Relaxed crystal structures

IrSbSe (Pca21), relaxed in r2SCAN+rVV10:
{"group": "Pca2_1", "cell": {"a": 6.209, "b": 6.207, "c": 6.204}, "sites": [["Ir", "4a", 0.9971, 0.2558, 0.004], ["Sb", "4a", 0.6231, 0.8719, 0.6264], ["Se", "4a", 0.3788, 0.6267, 0.3828]]}
